Relaxed surfaces of AgPdRh4Mn3In3 (P4/nmm)

Miller indices refer to the conventional cell with roughly a = 4.3 Å, c = 20.6 Å. A slab's termination, or an adsorbate's site, needn't be the most stable one. Unless it was free, the lattice is the bulk crystal's, which may come from another functional.

A (001) slab (2 Ag, 6 In, 6 Mn, 2 Pd and 8 Rh atoms, net moment 27.7 μB), relaxed in r2SCAN with the first 12 atoms held:
24
Lattice="4.4041 0 0 0 4.4041 0 0 0 32.1944" pbc="T T F"
Mn 2.202 0 12.243
In 0 2.202 12.25
Rh 0 0 13.848
Rh 2.202 2.202 13.848
In 2.202 0 15.395
Mn 0 2.202 15.358
Pd 0 0 17.029
Pd 2.202 2.202 17.029
Mn 2.202 0 18.701
In 0 2.202 18.664
Rh 0 0 20.211
Rh 2.202 2.202 20.211
Ag 0 0 7.231
Ag 2.202 2.202 7.231
In 2.202 0 9.05
Mn 0 2.202 9.116
Rh 0 0 10.657
Rh 2.202 2.202 10.657
In 2.202 0 21.797
Mn 0 2.202 21.792
Rh 0 0 23.427
Rh 2.202 2.202 23.427
Mn 2.202 0 24.847
In 0 2.202 24.955

A (001) slab (2 Ag, 6 In, 6 Mn, 2 Pd and 8 Rh atoms, net moment 27 μB), relaxed in RPBE with the first 12 atoms held:
24
Lattice="4.4564 0 0 0 4.4564 0 0 0 32.6317" pbc="T T F"
Ag 0 0 5.954
Ag 2.228 2.228 5.954
In 2.228 0 7.869
Mn 0 2.228 7.945
Rh 0 0 9.511
Rh 2.228 2.228 9.511
Mn 2.228 0 11.135
In 0 2.228 11.143
Rh 0 0 12.773
Rh 2.228 2.228 12.773
Mn 0 2.228 14.312
In 2.228 0 14.359
Pd 0 0 16.034
Pd 2.228 2.228 16.034
Mn 2.228 0 17.746
In 0 2.228 17.701
Rh 0 0 19.3
Rh 2.228 2.228 19.3
In 2.228 0 20.915
Mn 0 2.228 20.913
Rh 0 0 22.58
Rh 2.228 2.228 22.58
Mn 2.228 0 24.009
In 0 2.228 24.179

A (001) slab with O added as an adsorbate (4 Ag, 12 In, 12 Mn, 1 O, 4 Pd and 16 Rh atoms, net moment 52.9 μB), relaxed in RPBE with the first 24 atoms held:
49
Lattice="4.4564 4.4564 0 -4.4564 4.4564 0 0 0 32.6317" pbc="T T F"
Ag 0 0 5.954
Ag -2.228 2.228 5.954
Ag 2.228 2.228 5.954
Ag 0 4.456 5.954
Mn 0 2.228 7.945
In -2.228 4.456 7.869
In 2.228 4.456 7.869
Mn 0 6.685 7.945
Rh 0 0 9.511
Rh -2.228 2.228 9.511
Rh 2.228 2.228 9.511
Rh 0 4.456 9.511
In 0 2.228 11.143
Mn -2.228 4.456 11.135
Mn 2.228 4.456 11.135
In 0 6.685 11.143
Rh 0 0 12.773
Rh -2.228 2.228 12.773
Rh 2.228 2.228 12.773
Rh 0 4.456 12.773
Mn 0 2.228 14.312
Mn 0 6.685 14.312
In -2.228 4.456 14.359
In 2.228 4.456 14.359
Pd 0 0 16.033
Pd -2.228 2.228 16.033
Pd 2.228 2.229 16.033
Pd 0 4.456 16.033
In 0 2.228 17.687
Mn -2.228 4.456 17.734
Mn 2.228 4.456 17.734
In 0 6.685 17.687
Rh -2.228 2.231 19.284
Rh -4.454 4.456 19.284
Rh -0.002 4.456 19.284
Rh -2.228 6.682 19.284
Mn 0 2.228 20.897
In -2.228 4.456 20.909
In 2.228 4.456 20.894
Mn 0 6.685 20.897
Rh 2.228 2.244 22.562
Rh 0.016 4.456 22.562
Rh 4.441 4.456 22.562
Rh 2.228 6.669 22.562
Mn -2.228 4.456 23.963
In 0 2.228 24.126
Mn 2.228 4.456 24.05
In 0 6.685 24.126
O 2.228 4.456 25.685

A (001) slab with CO added as an adsorbate (4 Ag, 1 C, 12 In, 12 Mn, 1 O, 4 Pd and 16 Rh atoms, net moment 53.3 μB), relaxed in RPBE with the first 24 atoms held:
50
Lattice="4.4564 4.4564 0 -4.4564 4.4564 0 0 0 32.6317" pbc="T T F"
Ag 0 0 5.954
Ag -2.228 2.228 5.954
Ag 2.228 2.228 5.954
Ag 0 4.456 5.954
Mn 0 2.228 7.945
In -2.228 4.456 7.869
In 2.228 4.456 7.869
Mn 0 6.685 7.945
Rh 0 0 9.511
Rh -2.228 2.228 9.511
Rh 2.228 2.228 9.511
Rh 0 4.456 9.511
In 0 2.228 11.143
Mn -2.228 4.456 11.135
Mn 2.228 4.456 11.135
In 0 6.685 11.143
Rh 0 0 12.773
Rh -2.228 2.228 12.773
Rh 2.228 2.228 12.773
Rh 0 4.456 12.773
Mn 0 2.228 14.312
Mn 0 6.685 14.312
In -2.228 4.456 14.359
In 2.228 4.456 14.359
Pd 0 0 16.032
Pd -2.228 2.228 16.032
Pd 2.228 2.228 16.032
Pd 0 4.456 16.032
In 0 2.228 17.693
Mn -2.228 4.457 17.738
Mn 2.228 4.457 17.739
In 0 6.685 17.693
Rh 0.001 0 19.289
Rh -2.228 2.231 19.288
Rh 2.228 2.229 19.289
Rh -0.001 4.456 19.288
Mn -0.001 2.229 20.91
In -2.228 4.457 20.922
In 2.227 4.46 20.906
Mn 0 6.685 20.91
Rh -2.229 2.239 22.563
Rh -4.449 4.457 22.559
Rh -0.009 4.457 22.561
Rh -2.229 6.678 22.556
Mn 2.228 4.457 23.973
In 0.002 2.228 24.161
Mn -2.23 4.465 24.184
In -0.002 6.685 24.161
C -2.231 4.468 26.17
O -2.231 4.47 27.332

A (001) slab (4 Ag, 12 In, 12 Mn, 4 Pd and 16 Rh atoms, net moment 54.1 μB), relaxed in RPBE with the first 24 atoms held:
48
Lattice="4.4564 4.4564 0 -4.4564 4.4564 0 0 0 32.6317" pbc="T T F"
Ag 0 0 5.954
Ag -2.228 2.228 5.954
Ag 2.228 2.228 5.954
Ag 0 4.456 5.954
Mn 0 2.228 7.945
In -2.228 4.456 7.869
In 2.228 4.456 7.869
Mn 0 6.685 7.945
Rh 0 0 9.511
Rh -2.228 2.228 9.511
Rh 2.228 2.228 9.511
Rh 0 4.456 9.511
In 0 2.228 11.143
Mn -2.228 4.456 11.135
Mn 2.228 4.456 11.135
In 0 6.685 11.143
Rh 0 0 12.773
Rh -2.228 2.228 12.773
Rh 2.228 2.228 12.773
Rh 0 4.456 12.773
Mn 0 2.228 14.312
Mn 0 6.685 14.312
In -2.228 4.456 14.359
In 2.228 4.456 14.359
Pd 0 0 16.035
Pd -2.228 2.228 16.035
Pd 2.228 2.228 16.035
Pd 0 4.457 16.035
In 0 2.229 17.693
Mn -2.228 4.457 17.74
Mn 2.228 4.457 17.74
In 0 6.685 17.693
Rh -0.001 0.001 19.293
Rh -2.228 2.229 19.293
Rh 2.228 2.229 19.293
Rh 0 4.457 19.293
Mn 0 2.229 20.91
In -2.229 4.457 20.912
In 2.228 4.457 20.913
Mn -0.001 6.685 20.91
Rh 0.001 0.001 22.579
Rh -2.229 2.23 22.579
Rh 2.228 2.228 22.579
Rh -0.002 4.457 22.579
Mn -2.229 4.458 24.013
Mn 2.228 4.457 24.011
In 0 2.229 24.183
In 0 6.686 24.183
